Relaxed structures: P2/c MgWO4(110) on I-42d CuBS2(101)

2 cells of MgWO4(110) on 3 of CuBS2(101), with [1-11] along [1-3-1]; the film is strained by +4.9% and +1.9% in the plane and −2.9% along its normal. The learned potential PET-MAD placed the film on the substrate, for up to three pairs of terminations. DFT then relaxed up to 6 Å on each side of the interface, with the rest of the substrate held and the rest of the film rigid, and the same atoms of each slab alone.

The interface (30 B, 30 Cu, 24 Mg, 96 O, 60 S and 24 W atoms), relaxed in r2SCAN+rVV10:
264
Lattice="7.4615 5.1469 0 -7.4615 5.1469 0 0 0 57.6" pbc="T T F"
S -3.763 3.147 7.071
S 1.211 3.147 7.071
S -1.276 8.294 7.071
S -1.509 1.064 7.7
S -3.996 6.211 7.7
S 0.979 6.211 7.7
B -4.706 4.503 7.888
B 0.268 4.503 7.888
B 5.242 4.503 7.888
B -2.511 2.561 8.376
B 2.464 2.561 8.376
B -0.024 7.708 8.376
S -1.321 4.152 8.718
S 3.653 4.152 8.718
S 1.166 9.299 8.718
Cu -0.063 0.728 9.446
Cu -2.55 5.875 9.446
Cu 2.424 5.875 9.446
S 1.515 2.241 10.034
S -0.972 7.388 10.034
S 4.003 7.388 10.034
Cu -4.967 3.855 10.527
Cu 0.007 3.855 10.527
Cu 4.981 3.855 10.527
S -3.734 5.572 11.341
S 1.241 5.572 11.341
S 6.215 5.572 11.341
B -2.49 1.873 11.659
B 2.484 1.873 11.659
B -0.003 7.02 11.659
S -1.506 3.468 12.195
S 3.468 3.468 12.195
S 0.981 8.615 12.195
B -2.487 5.055 12.739
B 2.487 5.055 12.739
B 0 10.202 12.739
S 1.244 1.368 13.053
S -1.244 6.515 13.053
S 3.731 6.515 13.053
Cu 0 3.083 13.828
Cu -2.487 8.229 13.828
Cu 2.487 8.229 13.828
S -3.468 4.67 14.372
S 1.506 4.67 14.372
S 6.481 4.67 14.372
Cu -4.974 6.257 14.917
Cu 0 6.257 14.917
Cu 4.974 6.257 14.917
S -1.244 2.824 15.691
S 3.731 2.824 15.691
S 1.244 7.971 15.691
B -2.487 4.284 16.006
B 2.487 4.284 16.006
B 0 9.431 16.006
S 0.981 0.725 16.55
S -1.507 5.872 16.55
S 3.468 5.872 16.55
B 0 2.312 17.094
B -2.487 7.459 17.094
B 2.487 7.459 17.094
S -3.731 3.772 17.408
S 1.244 3.772 17.408
S -1.244 8.919 17.408
Cu -4.974 5.486 18.183
Cu 0 5.486 18.183
Cu 4.974 5.486 18.183
S -0.981 1.927 18.727
S -3.468 7.074 18.727
S 1.507 7.074 18.727
Cu -2.487 3.514 19.272
Cu 2.487 3.514 19.272
Cu 0 8.661 19.272
S -6.218 5.228 20.046
S -1.244 5.228 20.046
S 3.731 5.228 20.046
B 0 1.541 20.361
B -2.487 6.688 20.361
B 2.487 6.688 20.361
S -3.994 3.128 20.905
S 0.981 3.128 20.905
S -1.506 8.275 20.905
B -4.974 4.716 21.449
B 0 4.716 21.449
B 4.974 4.716 21.449
S -1.244 1.029 21.763
S -3.731 6.176 21.763
S 1.244 6.176 21.763
Cu -2.487 2.743 22.538
Cu 2.487 2.743 22.538
Cu 0 7.89 22.538
S -5.944 4.315 23.099
S -0.993 4.347 23.071
S 3.991 4.333 23.075
Cu 0.002 0.731 23.604
Cu -2.562 5.893 23.688
Cu 2.459 5.901 23.651
S 1.218 2.473 24.355
S -1.25 7.602 24.373
S 3.73 7.613 24.388
B -4.971 3.918 24.747
B -0.003 3.928 24.682
B 4.99 3.912 24.685
S 5.999 5.475 25.23
S 0.959 5.516 25.288
S -4.065 5.526 25.362
B -2.476 1.913 25.774
B 2.362 2.018 25.822
B -0.081 7.107 25.826
S -1.248 3.407 26.042
S 3.687 3.427 26.066
S 1.224 8.557 26.167
Cu -2.304 5.299 26.63
Cu 2.694 5.372 26.626
Cu 0.17 0.168 26.74
S 4.38 6.572 27.495
S -0.777 6.673 27.528
S 1.592 1.69 27.587
Cu 2.608 7.837 27.649
Cu -2.612 7.737 27.738
Cu -0.032 3.042 27.973
O -1.394 3.922 29.045
O 3.895 3.25 29.338
O -4.304 3.133 29.605
O -0.46 9.243 29.597
Mg 2.006 3.3 29.981
W -2.549 3.158 30.137
W -1.932 8.427 30.196
Mg 1.385 8.911 30.219
O -1.814 1.619 30.576
O 2.194 5.191 30.681
O -5.271 5.499 30.701
O -1.491 6.812 30.686
O -2.535 4.163 31.634
O 5.017 4.163 31.685
O 1.21 7.588 31.744
O 1.301 2.535 31.754
W 2.183 5.958 32.276
Mg -1.651 5.871 32.399
Mg 5.859 5.906 32.36
W -5.217 6 32.401
O 0.196 4.972 32.535
O -3.616 6.779 32.532
O 3.772 6.762 32.459
O 0.236 10.052 32.502
O -1.052 2.597 33.289
O -4.913 4.373 33.269
O 2.512 4.406 33.297
W 0.544 3.385 33.444
O -1.069 7.726 33.366
Mg -3.109 3.37 33.503
Mg 4.355 3.425 33.518
W 0.539 8.465 33.488
O 1.495 1.733 34.048
O 1.505 6.883 34.053
O -2.212 5.158 34.223
O 5.257 5.199 34.207
O 0.51 4.041 35.137
O 0.51 9.188 35.137
O -3.193 2.385 35.281
O -3.193 7.532 35.281
Mg -6.066 5.849 35.836
Mg 1.396 5.849 35.836
W -2.224 5.897 35.871
W 5.237 5.897 35.871
O -0.609 1.478 36.013
O -4.217 4.889 36.029
O 3.244 4.889 36.029
O -0.609 6.624 36.013
O 1.93 2.564 36.819
O -1.927 4.301 36.804
O 5.534 4.301 36.804
O 1.931 7.711 36.819
W -3.917 3.296 36.965
Mg -0.073 3.344 37
W 3.545 3.296 36.965
Mg -0.073 8.491 37
O -2.951 6.805 37.551
O 4.51 6.805 37.551
O -6.653 5.148 37.7
O 0.808 5.148 37.7
O -3.933 4.019 38.626
O 3.528 4.019 38.626
O -0.175 2.363 38.771
O -0.175 7.51 38.771
Mg -3.048 5.826 39.326
Mg 4.414 5.826 39.326
W 0.794 0.728 39.36
W 0.794 5.875 39.36
O -1.199 4.866 39.518
O 6.263 4.866 39.518
O -5.053 6.602 39.502
O 2.409 6.602 39.502
O -2.513 2.542 40.309
O 1.091 4.279 40.294
O -2.513 7.689 40.309
O 1.091 9.426 40.294
Mg -4.517 3.322 40.49
W -0.898 3.274 40.454
Mg 2.945 3.322 40.49
W -0.898 8.421 40.454
O 0.067 1.636 41.041
O 0.067 6.783 41.041
O -3.635 5.125 41.19
O 3.827 5.125 41.19
O -0.915 3.996 42.115
O -0.915 9.143 42.115
O 2.844 2.34 42.26
O 2.844 7.487 42.26
Mg -0.029 0.657 42.815
Mg -0.029 5.804 42.815
W -3.649 5.853 42.849
W 3.813 5.853 42.849
O -2.034 1.433 42.992
O -5.642 4.844 43.008
O 1.82 4.844 43.008
O -2.034 6.58 42.992
O 0.506 2.52 43.798
O -3.352 4.257 43.783
O 4.109 4.257 43.783
O 0.506 7.667 43.798
W 2.12 3.252 43.944
W 2.12 8.399 43.944
Mg -1.498 3.3 43.979
Mg -1.498 8.447 43.979
O -4.376 6.761 44.53
O 3.085 6.761 44.53
O -0.616 5.103 44.679
O 6.845 5.103 44.679
O -5.36 3.969 45.596
O 2.101 3.969 45.596
O -1.593 2.274 45.772
O -1.594 7.421 45.772
W -0.628 0.643 46.35
Mg -4.464 5.74 46.301
Mg 2.997 5.74 46.301
W -0.627 5.79 46.35
O 0.962 1.424 46.48
O -2.637 4.747 46.529
O 4.825 4.747 46.529
O 0.962 6.571 46.48
O -0.304 4.215 47.293
O -3.922 7.521 47.288
O 3.54 7.521 47.288
O -0.304 9.362 47.293
W -2.332 3.152 47.447
Mg 1.549 3.249 47.443
W -2.332 8.299 47.447
Mg 1.549 8.396 47.443
O -1.367 1.485 48.062
O -5.104 4.99 48.109
O 2.358 4.99 48.109
O -1.367 6.632 48.062
O -2.267 3.775 49.11
O 5.195 3.775 49.11
O 1.655 2.414 49.232
O 1.655 7.561 49.232
W -5.46 5.883 49.642
W 2.002 5.883 49.642
Mg -1.454 5.454 49.675
Mg 6.008 5.454 49.675
O -7.035 5.313 50.333
O 0.427 5.313 50.333
O -3.948 5.815 50.548
O 3.514 5.815 50.548

The strained slab of P2/c MgWO4(110) alone (24 Mg, 96 O and 24 W atoms), relaxed in r2SCAN+rVV10:
144
Lattice="7.4615 5.1469 0 -7.4615 5.1469 0 0 0 35.84" pbc="T T F"
O 4.554 3.324 7.087
O -3.872 3.145 7.571
O -0.854 3.948 7.617
O -0.137 8.938 7.756
Mg 1.722 8.67 8.247
W -1.74 8.373 8.342
W -2.286 3.213 8.394
Mg 0.787 4.007 8.713
O -1.709 1.607 8.804
O -1.534 6.665 8.803
O -5.185 5.308 8.895
O 2.18 5.367 8.91
O 5.082 4.134 9.818
O -2.524 4.12 9.923
O 1.232 2.451 9.952
O 1.345 7.644 9.988
W -5.222 5.976 10.513
O 0.203 4.806 10.593
Mg 5.844 5.846 10.564
Mg -1.63 5.877 10.579
W 2.282 5.983 10.581
O 3.875 6.748 10.728
O -3.632 6.756 10.712
O 0.247 10.094 10.742
O -4.915 4.401 11.509
O 2.537 4.373 11.498
O -1.006 7.72 11.525
O -1.049 2.544 11.572
W 0.557 3.284 11.718
Mg 4.403 3.388 11.651
W 0.582 8.509 11.668
Mg -3.099 3.4 11.754
O 1.521 1.73 12.273
O 1.516 6.832 12.254
O -2.168 5.17 12.428
O 5.278 5.164 12.432
O 0.536 4.033 13.349
O 0.536 9.18 13.349
O -3.168 2.377 13.494
O -3.168 7.524 13.494
Mg -6.04 5.841 14.049
Mg 1.421 5.841 14.049
W -2.199 5.889 14.083
W 5.263 5.889 14.083
O -0.584 1.47 14.226
O -4.191 4.881 14.242
O 3.27 4.881 14.242
O -0.584 6.617 14.226
O 1.956 2.556 15.032
O -1.902 4.293 15.017
O 5.56 4.293 15.017
O 1.956 7.703 15.032
W -3.891 3.288 15.177
Mg -0.048 3.336 15.213
W 3.57 3.288 15.177
Mg -0.048 8.483 15.213
O -2.926 6.798 15.764
O 4.536 6.798 15.764
O -6.627 5.14 15.913
O 0.834 5.14 15.913
O -3.908 4.011 16.839
O 3.554 4.011 16.839
O -0.149 2.355 16.983
O -0.149 7.502 16.983
Mg -3.022 5.819 17.539
Mg 4.44 5.819 17.539
W 0.82 0.72 17.573
W 0.82 5.867 17.573
O -1.173 4.859 17.731
O 6.288 4.859 17.731
O -5.027 6.594 17.715
O 2.435 6.594 17.715
O -2.487 2.534 18.522
O 1.117 4.271 18.506
O -2.487 7.681 18.522
O 1.117 9.418 18.506
Mg -4.491 3.314 18.703
W -0.873 3.266 18.667
Mg 2.971 3.314 18.703
W -0.873 8.413 18.667
O 0.093 1.628 19.253
O 0.093 6.775 19.253
O -3.609 5.117 19.402
O 3.853 5.117 19.402
O -0.889 3.988 20.328
O -0.889 9.135 20.328
O 2.869 2.333 20.473
O 2.869 7.479 20.473
Mg -0.003 0.649 21.028
Mg -0.003 5.796 21.028
W -3.623 5.845 21.062
W 3.838 5.845 21.062
O -2.008 1.425 21.205
O -5.616 4.836 21.221
O 1.845 4.836 21.221
O -2.008 6.572 21.205
O 0.532 2.512 22.011
O -3.326 4.249 21.996
O 4.135 4.249 21.996
O 0.532 7.659 22.011
W 2.146 3.244 22.156
Mg -1.472 3.292 22.192
Mg -1.472 8.439 22.192
W 2.146 8.391 22.156
O -4.35 6.753 22.743
O 3.111 6.753 22.743
O -0.591 5.095 22.892
O 6.871 5.095 22.892
O -5.335 3.961 23.808
O 2.127 3.961 23.808
O -1.568 2.266 23.985
O -1.568 7.413 23.985
Mg -4.439 5.732 24.514
Mg 3.023 5.732 24.514
W -0.602 0.635 24.562
W -0.602 5.782 24.562
O 0.988 1.416 24.693
O -2.611 4.739 24.742
O 4.85 4.739 24.742
O 0.988 6.563 24.693
O -0.279 4.207 25.506
O -3.896 7.513 25.501
O 3.566 7.513 25.501
O -0.279 9.354 25.506
W -2.306 3.144 25.66
Mg 1.575 3.241 25.656
W -2.306 8.291 25.66
Mg 1.575 8.388 25.656
O -1.341 1.477 26.274
O -5.078 4.982 26.322
O 2.383 4.982 26.322
O -1.341 6.624 26.274
O -2.241 3.767 27.323
O 5.221 3.768 27.323
O 1.681 2.406 27.445
O 1.681 7.553 27.445
Mg -1.428 5.446 27.888
Mg 6.034 5.446 27.888
W -5.434 5.875 27.855
W 2.028 5.875 27.855
O -7.009 5.305 28.546
O 0.452 5.305 28.546
O -3.922 5.807 28.76
O 3.539 5.807 28.76

The interface (30 B, 30 Cu, 24 Mg, 96 O, 60 S and 24 W atoms), relaxed in r2SCAN+rVV10:
264
Lattice="7.4615 5.1469 0 -7.4615 5.1469 0 0 0 57.6" pbc="T T F"
S -5.622 5.088 7.09
S -0.648 5.088 7.09
S 4.327 5.088 7.09
Cu -2.4 3.954 7.241
Cu 2.574 3.954 7.241
Cu 0.087 9.101 7.241
Cu 0.241 1.209 8.062
Cu -2.246 6.356 8.062
Cu 2.728 6.356 8.062
S -3.783 3.138 8.611
S 1.191 3.138 8.611
S -1.296 8.284 8.611
B -5.02 4.648 8.857
B -0.045 4.648 8.857
B 4.929 4.648 8.857
S -1.505 1.075 9.428
S -3.992 6.222 9.428
S 0.982 6.222 9.428
B -2.477 2.661 9.989
B 2.497 2.661 9.989
B 0.01 7.808 9.989
S -1.253 4.126 10.299
S 3.721 4.126 10.299
S 1.234 9.273 10.299
Cu -0.012 0.695 11.071
Cu -2.5 5.842 11.071
Cu 2.475 5.842 11.071
S 1.515 2.265 11.615
S -0.973 7.412 11.615
S 4.002 7.412 11.615
Cu -4.974 3.853 12.159
Cu 0 3.853 12.159
Cu 4.974 3.853 12.159
S -3.731 5.567 12.933
S 1.244 5.567 12.933
S 6.218 5.567 12.933
B -2.487 1.881 13.247
B 2.487 1.881 13.247
B 0 7.027 13.247
S -1.506 3.468 13.792
S 3.468 3.468 13.792
S 0.981 8.615 13.792
B -2.487 5.055 14.336
B 2.487 5.055 14.336
B 0 10.202 14.336
S 1.244 1.368 14.65
S -1.244 6.515 14.65
S 3.731 6.515 14.65
Cu 0 3.083 15.425
Cu -2.487 8.229 15.425
Cu 2.487 8.229 15.425
S -3.468 4.67 15.969
S 1.506 4.67 15.969
S 6.481 4.67 15.969
Cu -4.974 6.257 16.514
Cu 0 6.257 16.514
Cu 4.974 6.257 16.514
S -1.244 2.824 17.288
S 3.731 2.824 17.288
S 1.244 7.971 17.288
B -2.487 4.284 17.602
B 2.487 4.284 17.602
B 0 9.431 17.602
S 0.981 0.725 18.147
S -1.507 5.872 18.147
S 3.468 5.872 18.147
B 0 2.312 18.691
B -2.487 7.459 18.691
B 2.487 7.459 18.691
S -3.731 3.772 19.005
S 1.244 3.772 19.005
S -1.244 8.919 19.005
Cu -4.974 5.486 19.78
Cu 0 5.486 19.78
Cu 4.974 5.486 19.78
S -0.981 1.927 20.324
S -3.468 7.074 20.324
S 1.507 7.074 20.324
Cu -2.487 3.514 20.868
Cu 2.487 3.514 20.868
Cu 0 8.661 20.868
S -6.218 5.228 21.643
S -1.244 5.228 21.643
S 3.731 5.228 21.643
B 0 1.541 21.957
B -2.487 6.688 21.957
B 2.487 6.688 21.957
S -3.994 3.128 22.502
S 0.981 3.128 22.502
S -1.506 8.275 22.502
B -0.011 4.726 23.043
B 4.967 4.722 23.018
B -4.982 4.715 23.073
S -1.252 1.032 23.353
S -3.729 6.165 23.384
S 1.24 6.17 23.361
Cu 0.019 7.886 24.119
Cu -2.505 2.74 24.198
Cu 2.474 2.731 24.181
S 3.996 4.367 24.614
S -5.968 4.322 24.725
S -0.986 4.367 24.664
Cu -0.057 0.707 25.232
Cu 2.367 5.838 25.271
Cu -2.526 5.934 25.306
S 1.131 2.433 25.95
S 3.604 7.564 25.955
S -1.232 7.653 25.95
B 4.99 3.992 26.225
B 0.008 4.027 26.311
B -5.014 3.973 26.402
B 2.747 2.107 26.719
B -2.271 2.061 26.758
S 5.948 5.521 26.929
S -4.015 5.541 27.008
S 0.968 5.5 27.008
B -0.092 7.104 27.438
S -1.347 3.476 27.526
S 3.638 3.533 27.454
S 1.282 8.504 27.867
O -0.866 6.865 28.631
O -2.937 2.22 29.352
O 0.242 1.532 29.513
Mg 2.671 7.344 29.926
O -3.532 7.564 29.942
W -1.282 2.283 30.093
W -1.795 7.47 30.105
Mg 2.065 1.742 30.226
O -1.081 9.021 30.49
O -0.856 3.9 30.612
O -4.534 5.15 30.639
O 2.891 5.46 30.653
O -1.647 1.387 31.62
O -1.606 6.459 31.56
O 1.921 3.1 31.721
O 2.028 8.127 31.709
W 2.936 4.707 32.248
W -4.471 4.66 32.345
Mg 6.602 4.777 32.299
O 4.534 3.908 32.423
Mg -0.867 4.74 32.382
O -6.467 5.768 32.442
O -2.874 3.886 32.494
O 0.952 5.688 32.519
O -4.144 6.299 33.188
O -0.304 8.078 33.245
O -0.323 2.935 33.34
O 3.268 6.269 33.253
W 1.29 2.201 33.447
W 1.291 7.285 33.406
Mg -2.352 2.09 33.468
Mg -2.338 7.293 33.464
O -5.219 3.794 34
O 2.263 3.778 34.021
O -1.458 5.505 34.178
O 6.015 5.466 34.163
O 1.266 1.477 35.095
O 1.266 6.624 35.095
O -2.437 3.133 35.239
O -2.437 8.28 35.239
Mg -5.31 4.816 35.795
W -1.468 4.767 35.829
Mg 2.152 4.816 35.795
W 5.994 4.767 35.829
O 0.147 4.04 35.971
O -3.461 5.776 35.987
O 4.001 5.776 35.987
O 0.147 9.187 35.971
O -1.171 1.216 36.762
O 2.687 2.953 36.778
O -1.171 6.363 36.762
O 2.687 8.1 36.778
W -3.16 2.221 36.923
W -3.16 7.368 36.923
Mg 0.683 2.173 36.959
Mg 0.683 7.32 36.959
O -2.195 3.859 37.509
O 5.267 3.859 37.509
O -5.897 5.517 37.658
O 1.565 5.517 37.658
O -3.177 6.646 38.584
O 4.285 6.646 38.584
O 0.582 3.155 38.729
O 0.582 8.302 38.729
W -5.911 4.79 39.318
Mg -2.291 4.838 39.284
W 1.551 4.79 39.318
Mg 5.17 4.838 39.284
O -0.442 0.651 39.477
O -4.296 4.062 39.46
O 3.166 4.062 39.46
O -0.442 5.798 39.477
O -1.756 2.976 40.267
O -5.614 6.386 40.252
O 1.847 6.386 40.252
O -1.756 8.123 40.267
W -0.142 2.244 40.412
Mg -3.76 7.343 40.448
Mg 3.702 7.343 40.448
W -0.142 7.391 40.412
O 0.824 3.881 40.999
O 0.824 9.028 40.999
O -2.878 5.539 41.148
O 4.583 5.539 41.148
O -0.158 1.521 42.074
O -0.158 6.668 42.074
O -3.861 3.177 42.218
O 3.6 3.177 42.218
W -2.892 4.812 42.808
W 4.569 4.812 42.808
Mg -6.734 4.86 42.774
Mg 0.727 4.86 42.774
O -1.278 4.084 42.95
O -1.278 9.231 42.95
O -4.885 5.82 42.966
O 2.576 5.82 42.966
O -2.596 6.408 43.741
O 4.866 6.408 43.741
O 1.262 2.998 43.756
O 1.262 8.145 43.756
Mg -0.742 2.218 43.938
W 2.877 2.266 43.902
Mg -0.742 7.365 43.938
W 2.877 7.413 43.902
O -3.62 3.904 44.488
O 3.842 3.904 44.488
O 0.14 0.414 44.637
O 0.14 5.561 44.637
O -4.604 6.696 45.554
O 2.858 6.696 45.554
O -0.837 3.243 45.73
O -0.837 8.39 45.73
Mg -3.708 4.924 46.26
W 0.129 4.874 46.308
Mg 3.754 4.924 46.26
W 0.129 10.021 46.308
O -5.743 4.094 46.438
O 1.719 4.094 46.438
O -1.88 5.918 46.488
O 5.581 5.918 46.488
O -3.165 3.144 47.246
O 4.296 3.144 47.246
O 0.452 1.302 47.251
O 0.452 6.449 47.251
Mg 2.306 2.269 47.401
W -1.575 2.365 47.406
Mg 2.306 7.416 47.401
W -1.575 7.512 47.406
O -0.61 4.032 48.02
O -0.61 9.179 48.02
O -4.348 5.674 48.067
O 3.114 5.674 48.067
O -1.51 1.742 49.068
O -1.51 6.889 49.068
O 2.412 3.103 49.19
O 2.412 8.25 49.19
W -4.703 4.782 49.6
W 2.758 4.782 49.6
Mg -0.697 5.211 49.633
Mg 6.764 5.211 49.633
O -6.278 5.351 50.291
O 1.183 5.351 50.291
O -3.192 4.849 50.506
O 4.27 4.849 50.506

The interface (30 B, 30 Cu, 24 Mg, 96 O, 60 S and 24 W atoms), relaxed in r2SCAN+rVV10:
264
Lattice="7.4615 5.1469 0 -7.4615 5.1469 0 0 0 57.6" pbc="T T F"
S -3.763 3.147 6.829
S 1.211 3.147 6.829
S -1.276 8.294 6.829
S -1.509 1.064 7.458
S -3.996 6.211 7.458
S 0.979 6.211 7.458
B -4.706 4.503 7.645
B 0.268 4.503 7.645
B 5.242 4.503 7.645
B -2.511 2.561 8.134
B 2.464 2.561 8.134
B -0.024 7.708 8.134
S -1.321 4.152 8.476
S 3.653 4.152 8.476
S 1.166 9.299 8.476
Cu -0.063 0.728 9.204
Cu -2.55 5.875 9.204
Cu 2.424 5.875 9.204
S 1.515 2.241 9.791
S -0.972 7.388 9.791
S 4.003 7.388 9.791
Cu -4.967 3.855 10.285
Cu 0.007 3.855 10.285
Cu 4.981 3.855 10.285
S -3.734 5.572 11.098
S 1.241 5.572 11.098
S 6.215 5.572 11.098
B -2.49 1.873 11.417
B 2.484 1.873 11.417
B -0.003 7.02 11.417
S -1.506 3.468 11.953
S 3.468 3.468 11.953
S 0.981 8.615 11.953
B -2.487 5.055 12.497
B 2.487 5.055 12.497
B 0 10.202 12.497
S 1.244 1.368 12.811
S -1.244 6.515 12.811
S 3.731 6.515 12.811
Cu 0 3.083 13.586
Cu -2.487 8.229 13.586
Cu 2.487 8.229 13.586
S -3.468 4.67 14.13
S 1.506 4.67 14.13
S 6.481 4.67 14.13
Cu -4.974 6.257 14.674
Cu 0 6.257 14.674
Cu 4.974 6.257 14.674
S -1.244 2.824 15.449
S 3.731 2.824 15.449
S 1.244 7.971 15.449
B -2.487 4.284 15.763
B 2.487 4.284 15.763
B 0 9.431 15.763
S 0.981 0.725 16.308
S -1.507 5.872 16.308
S 3.468 5.872 16.308
B 0 2.312 16.852
B -2.487 7.459 16.852
B 2.487 7.459 16.852
S -3.731 3.772 17.166
S 1.244 3.772 17.166
S -1.244 8.919 17.166
Cu -4.974 5.486 17.941
Cu 0 5.486 17.941
Cu 4.974 5.486 17.941
S -0.981 1.927 18.485
S -3.468 7.074 18.485
S 1.507 7.074 18.485
Cu -2.487 3.514 19.029
Cu 2.487 3.514 19.029
Cu 0 8.661 19.029
S -6.218 5.228 19.804
S -1.244 5.228 19.804
S 3.731 5.228 19.804
B 0 1.541 20.118
B -2.487 6.688 20.118
B 2.487 6.688 20.118
S -3.994 3.128 20.663
S 0.981 3.128 20.663
S -1.506 8.275 20.663
B -4.974 4.716 21.207
B 0 4.716 21.207
B 4.974 4.716 21.207
S -1.244 1.029 21.521
S -3.731 6.176 21.521
S 1.244 6.176 21.521
Cu -2.487 2.743 22.296
Cu 2.487 2.743 22.296
Cu 0 7.89 22.296
S -5.958 4.338 22.834
S -0.976 4.323 22.84
S 3.988 4.343 22.849
Cu -0.006 0.774 23.399
Cu -2.538 5.874 23.41
Cu 2.457 5.903 23.407
S -1.282 7.615 24.078
S 3.715 7.628 24.142
S 1.28 2.47 24.184
B -4.987 3.947 24.472
B 0.016 3.905 24.464
B 4.988 3.931 24.469
S 0.955 5.513 25.029
S -4.017 5.51 25.078
S 5.976 5.514 25.051
B -0.107 7.113 25.513
B -2.535 1.943 25.564
B 2.449 1.947 25.665
S -1.244 3.385 25.846
S 1.125 8.632 25.813
S 3.775 3.424 25.925
Cu -2.252 5.295 26.335
Cu 2.686 5.329 26.359
Cu 0.069 0.172 26.739
S -0.838 6.76 27.182
Cu 2.476 7.749 27.178
S 4.252 6.666 27.328
S 1.744 1.572 27.398
Cu -2.018 8.609 27.438
Cu 0.087 2.91 27.599
O 6.587 4.574 28.585
O -0.618 4.163 28.841
O -1.89 6.505 29.829
O -1.775 1.55 29.869
W -0.832 5.038 30.322
W 6.591 5.102 30.279
O 0.833 0.604 30.473
O 4.621 4.086 30.501
O 0.843 5.793 30.499
O -2.842 4.082 30.575
Mg 2.872 5.122 30.636
Mg -4.577 5.154 30.593
O 3.299 6.948 31.237
O -4.165 6.974 31.233
O -0.57 8.518 31.187
O -0.566 3.421 31.396
W -2.437 7.579 31.445
W -2.463 2.451 31.478
Mg 1.184 2.364 31.661
Mg 1.168 7.515 31.657
O 5.906 5.939 32.115
O 2.164 4.149 32.228
O -5.294 4.159 32.212
O -1.531 6 32.151
O -2.565 8.236 33.134
O -2.575 3.065 33.186
O 1.192 1.307 33.329
O 1.198 6.458 33.332
Mg -1.645 4.83 33.829
Mg 5.807 4.838 33.83
W -5.287 4.823 33.92
W 2.173 4.825 33.93
O -3.697 5.607 34.027
O 3.765 5.605 34.036
O 0.193 8.951 34.041
O 0.198 3.817 34.07
O 2.491 3.229 34.843
O 2.491 8.376 34.843
O -1.113 1.492 34.858
O -1.113 6.639 34.858
W 0.501 2.224 35.004
Mg -3.117 2.272 35.039
Mg -3.116 7.419 35.039
W 0.501 7.371 35.004
O -5.995 5.733 35.59
O 1.467 5.733 35.59
O -2.235 4.075 35.739
O 5.227 4.075 35.739
O 0.485 2.946 36.665
O 0.485 8.093 36.665
O -3.218 6.437 36.81
O 4.244 6.437 36.81
Mg -6.091 4.754 37.365
W -2.249 4.803 37.399
Mg 1.371 4.754 37.365
W 5.213 4.803 37.399
O -0.634 5.53 37.541
O 6.828 5.53 37.541
O -4.242 3.794 37.557
O 3.22 3.794 37.557
O 1.906 1.47 38.348
O -1.952 3.207 38.333
O 1.906 6.617 38.348
O -1.952 8.354 38.333
Mg -0.098 2.25 38.529
W -3.942 7.348 38.493
W 3.52 7.348 38.493
Mg -0.098 7.396 38.529
O -2.976 5.711 39.08
O 4.485 5.711 39.08
O 0.784 4.053 39.229
O 0.784 9.2 39.229
O -3.958 2.924 40.154
O 3.504 2.924 40.154
O -0.199 1.268 40.299
O -0.199 6.415 40.299
Mg -3.072 4.732 40.855
Mg 4.389 4.732 40.855
W -6.692 4.78 40.889
W 0.77 4.78 40.889
O -1.223 3.772 41.047
O -5.077 5.508 41.031
O 2.384 5.508 41.031
O -1.223 8.919 41.047
O 1.066 3.184 41.822
O -2.537 6.594 41.837
O 4.924 6.594 41.837
O 1.066 8.331 41.822
W -0.923 2.179 41.983
Mg 2.92 2.227 42.019
W -0.923 7.326 41.983
Mg 2.92 7.374 42.019
O 0.042 0.542 42.569
O 0.042 5.689 42.569
O -3.659 4.031 42.718
O 3.802 4.031 42.718
O -0.939 2.902 43.644
O -0.939 8.049 43.644
O -4.643 6.393 43.789
O 2.819 6.393 43.789
Mg -0.054 4.71 44.344
Mg -0.054 9.857 44.344
W -3.673 4.758 44.378
W 3.788 4.758 44.378
O 1.795 3.75 44.537
O -2.059 5.485 44.52
O 5.403 5.485 44.52
O 1.795 8.896 44.537
O 0.521 1.365 45.341
O -3.366 3.172 45.313
O 4.096 3.172 45.313
O 0.521 6.511 45.341
W 2.105 2.159 45.447
W 2.105 7.306 45.447
Mg -1.519 2.141 45.552
Mg -1.519 7.288 45.552
O -4.384 5.67 46.041
O 3.078 5.67 46.041
O -0.608 3.872 46.232
O -0.608 9.019 46.232
O 2.108 2.858 47.129
O 2.108 8.005 47.129
O -1.632 6.127 47.214
O 5.83 6.127 47.214
Mg -4.372 4.682 47.764
Mg 3.089 4.682 47.764
W -0.806 4.578 47.898
W -0.806 9.725 47.898
O -2.643 3.652 48.152
O 4.819 3.651 48.152
O -6.528 5.164 48.175
O 0.934 5.164 48.175
Mg 1.332 1.878 48.672
Mg 1.332 7.025 48.672
O -0.412 2.903 48.87
O -4.059 6.413 48.892
O 3.402 6.413 48.892
O -0.412 8.05 48.87
W -2.357 1.983 49.23
W -2.357 7.13 49.23
O -1.385 5.599 49.586
O 6.077 5.599 49.586
O -2.584 2.64 50.774
O -2.584 7.787 50.774
